Relaxed crystal structures

Na2GeP2 (Ibam), relaxed in r2SCAN:
{"group": "Ibam", "cell": {"a": 6.57, "b": 11.237, "c": 6.259}, "sites": [["Na", "8j", 0.1407, 0.359, 0], ["Ge", "4a", 0, 0, 0.25], ["P", "8j", 0.1944, 0.106, 0]]}

As2P2Te (P21), relaxed in r2SCAN:
{"group": "P2_1", "cell": {"a": 10.549, "b": 4.747, "c": 5.58, "beta": 92.17}, "sites": [["P", "2a", 0.0355, 0.087, 0.2249], ["P", "2a", 0.0993, 0.9344, 0.8726], ["As", "2a", 0.2066, 0.3716, 0.3513], ["As", "2a", 0.2688, 0.6409, 0.9884], ["Te", "2a", 0.3894, 0.0116, 0.2617]]}

As2P2Te (P212121), relaxed in r2SCAN:
{"group": "P2_12_12_1", "cell": {"a": 16.048, "b": 4.775, "c": 7.532}, "sites": [["P", "4a", 0.9795, 0.0043, 0.4155], ["P", "4a", 0.0797, 0.8543, 0.2345], ["As", "4a", 0.0562, 0.2924, 0.606], ["As", "4a", 0.1575, 0.5661, 0.4227], ["Te", "4a", 0.1719, 0.9251, 0.6854]]}

As2P2Te (P212121), no spin, relaxed in r2SCAN:
{"group": "P2_12_12_1", "cell": {"a": 15.87, "b": 4.722, "c": 7.669}, "sites": [["As", "4a", 0.9761, -0.0423, 0.4365], ["As", "4a", 0.0926, 0.8219, 0.2442], ["P", "4a", 0.0605, 0.2605, 0.6044], ["P", "4a", 0.155, 0.5173, 0.4485], ["Te", "4a", 0.1679, 0.8877, 0.6852]]}

As2P2Te (P-1), no spin, relaxed in r2SCAN:
{"group": "P-1", "cell": {"a": 7.253, "b": 7.153, "c": 12.541, "alpha": 86.81, "beta": 81.21, "gamma": 68.32}, "sites": [["P", "2i", 0.1334, 0.8904, 0.0912], ["P", "2i", 0.8618, 0.1806, 0.0807], ["P", "2i", 0.0151, 0.6697, 0.1696], ["P", "2i", 0.6001, 0.1091, 0.1475], ["As", "2i", 0.7045, 0.7651, 0.1081], ["As", "2i", 0.5121, 0.6552, 0.2659], ["As", "2i", 0.931, 0.7938, 0.3456], ["As", "2i", 0.6247, 1.1128, 0.3303], ["Te", "2i", 0.7801, 0.5207, 0.3988], ["Te", "2i", 0.3226, 0.9966, 0.3684]]}

As2P2Te (P-1), relaxed in r2SCAN:
{"group": "P-1", "cell": {"a": 6.944, "b": 7.696, "c": 10.91, "alpha": 92.2, "beta": 101.55, "gamma": 85.11}, "sites": [["P", "2i", 0.0587, 0.1955, 1.0077], ["P", "2i", 0.1146, 0.9684, 0.1422], ["P", "2i", 0.8108, 0.3597, 0.0557], ["P", "2i", 0.8938, 0.0141, 0.2599], ["As", "2i", 0.6279, 0.1527, 0.1221], ["As", "2i", 0.4689, 0.3361, 0.2726], ["As", "2i", 0.9607, 0.4934, 0.2419], ["As", "2i", 1.0231, 0.2388, 0.3926], ["Te", "2i", 0.6166, 0.6358, 0.2592], ["Te", "2i", 0.7068, 0.2551, 0.485]]}

Cs2GeP2 (Ibam), relaxed in r2SCAN:
{"group": "Ibam", "cell": {"a": 7.539, "b": 14.37, "c": 6.401}, "sites": [["Cs", "8j", 0.1666, 0.353, 0], ["Ge", "4a", 0, 0, 0.25], ["P", "8j", 0.1557, 0.0895, 0]]}

As2P2Te (P21/c), relaxed in r2SCAN:
{"group": "P2_1/n", "cell": {"a": 6.769, "b": 22.217, "c": 7.716, "beta": 92.63}, "sites": [["P", "4e", 0.065, 0.0051, 0.805], ["P", "4e", 0.072, 0.068, 0.039], ["P", "4e", 0.8002, 0.0288, 0.6464], ["P", "4e", 0.8095, 0.1249, 1.0032], ["As", "4e", 0.5885, 0.0587, 0.8612], ["As", "4e", 0.3769, 0.1315, 0.6946], ["As", "4e", 0.8896, 0.1201, 0.5214], ["As", "4e", 0.9004, 0.1906, 0.7836], ["Te", "4e", 0.5326, 0.1274, 0.3897], ["Te", "4e", 0.5465, 0.2341, 0.7821]]}

As2P2Te (P-1), relaxed in r2SCAN:
{"group": "P-1", "cell": {"a": 7.017, "b": 7.649, "c": 13.432, "alpha": 90.78, "beta": 79.25, "gamma": 58.19}, "sites": [["P", "2i", 0.0379, 0.1877, 0.9913], ["P", "2i", 0.2388, 0.8585, 0.0326], ["P", "2i", 0.8674, 0.3958, 0.1356], ["P", "2i", 0.1691, 0.8934, 0.199], ["As", "2i", 0.7998, 0.1966, 0.2504], ["As", "2i", 0.8364, 0.3339, 0.4122], ["As", "2i", 0.1918, 0.3742, 0.1704], ["As", "2i", 0.4131, 1.0047, 0.2171], ["Te", "2i", -0.0543, 0.5978, 0.3449], ["Te", "2i", 0.2655, 1.0485, 0.4122]]}
